Relaxed surfaces of W2Mo3 (I4/mmm)

Miller indices refer to the conventional cell with roughly a = 3.2 Å, c = 15.8 Å. A slab's termination, or an adsorbate's site, needn't be the most stable one. Unless it was free, the lattice is the bulk crystal's, which may come from another functional.

A (001) slab (3 Mo and 2 W atoms), relaxed in r2SCAN:
5
Lattice="3.1583 0 0 0 3.1583 0 0 0 21.0544" pbc="T T F"
Mo 0 0 7.506
W 1.579 1.579 8.918
Mo 0 0 10.527
W 1.579 1.579 12.137
Mo 0 0 13.548

A (001) slab (12 Mo and 8 W atoms), relaxed in r2SCAN with the first 12 atoms held:
20
Lattice="6.3167 0 0 0 6.3167 0 0 0 21.0544" pbc="T T F"
Mo 0 0 6.256
Mo 3.158 0 6.256
Mo 0 3.158 6.256
Mo 3.158 3.158 6.256
W 1.579 1.579 7.668
W 4.737 1.579 7.668
W 1.579 4.737 7.668
W 4.737 4.737 7.668
Mo 0 0 9.277
Mo 3.158 0 9.277
Mo 0 3.158 9.277
Mo 3.158 3.158 9.277
W 1.579 1.579 10.889
W 4.737 1.579 10.885
W 1.58 4.738 10.885
W 4.737 4.738 10.886
Mo 0 0 12.294
Mo 3.159 0 12.296
Mo 0 3.159 12.293
Mo 3.159 3.159 12.294

A (001) slab with O added as an adsorbate (12 Mo, 1 O and 8 W atoms), relaxed in r2SCAN with the first 12 atoms held:
21
Lattice="6.3167 0 0 0 6.3167 0 0 0 21.0544" pbc="T T F"
Mo 0 0 6.256
Mo 3.158 0 6.256
Mo 0 3.158 6.256
Mo 3.158 3.158 6.256
W 1.579 1.579 7.668
W 4.737 1.579 7.668
W 1.579 4.737 7.668
W 4.737 4.737 7.668
Mo 0 0 9.277
Mo 3.158 0 9.277
Mo 0 3.158 9.277
Mo 3.158 3.158 9.277
W 1.579 1.579 10.796
W 4.737 1.579 10.892
W 1.579 4.737 10.892
W 4.737 4.737 10.896
Mo 0.017 0.017 12.326
Mo 3.142 0.017 12.326
Mo 0.017 3.142 12.326
Mo 3.142 3.142 12.326
O 1.579 1.579 12.927

A (001) slab with O added as an adsorbate (12 Mo, 1 O and 8 W atoms), relaxed in r2SCAN with the first 12 atoms held:
21
Lattice="6.3167 0 0 0 6.3167 0 0 0 21.0544" pbc="T T F"
Mo 0 0 6.256
Mo 3.158 0 6.256
Mo 0 3.158 6.256
Mo 3.158 3.158 6.256
W 1.579 1.579 7.668
W 4.737 1.579 7.668
W 1.579 4.737 7.668
W 4.737 4.737 7.668
Mo 0 0 9.277
Mo 3.158 0 9.277
Mo 0 3.158 9.277
Mo 3.158 3.158 9.277
W 1.575 1.579 10.883
W 4.741 1.579 10.883
W 1.594 4.737 10.859
W 4.722 4.737 10.859
Mo 3.158 0.098 12.275
Mo 3.158 3.06 12.275
Mo 0 3.33 12.43
Mo 0 6.145 12.43
O 0 4.737 13.74

A (001) slab with N added as an adsorbate (12 Mo, 1 N and 8 W atoms), relaxed in r2SCAN with the first 12 atoms held:
21
Lattice="6.3167 0 0 0 6.3167 0 0 0 21.0544" pbc="T T F"
Mo 0 0 6.256
Mo 3.158 0 6.256
Mo 0 3.158 6.256
Mo 3.158 3.158 6.256
W 1.579 1.579 7.668
W 4.737 1.579 7.668
W 1.579 4.737 7.668
W 4.737 4.737 7.668
Mo 0 0 9.277
Mo 3.158 0 9.277
Mo 0 3.158 9.277
Mo 3.158 3.158 9.277
W 4.737 1.58 10.736
W 1.579 1.58 10.903
W 1.579 4.738 10.896
W 4.737 4.738 10.903
Mo 3.23 0.069 12.349
Mo 6.246 0.069 12.349
Mo 3.227 3.088 12.351
Mo 6.249 3.088 12.351
N 4.737 1.582 12.853

A (001) slab (12 Mo and 8 W atoms), relaxed in r2SCAN with the first 12 atoms held:
20
Lattice="6.3167 0 0 0 6.3167 0 0 0 21.0544" pbc="T T F"
Mo 0 0 6.256
Mo 3.158 0 6.256
Mo 0 3.158 6.256
Mo 3.158 3.158 6.256
W 1.579 1.579 7.668
W 4.737 1.579 7.668
W 1.579 4.737 7.668
W 4.737 4.737 7.668
Mo 0 0 9.277
Mo 3.158 0 9.277
Mo 0 3.158 9.277
Mo 3.158 3.158 9.277
W 1.579 1.562 10.853
W 4.737 1.596 10.853
W 4.737 4.723 10.86
W 1.579 4.752 10.86
Mo 3.375 0.007 12.331
Mo 6.101 0.007 12.33
Mo 0.214 3.151 12.328
Mo 2.944 3.151 12.329
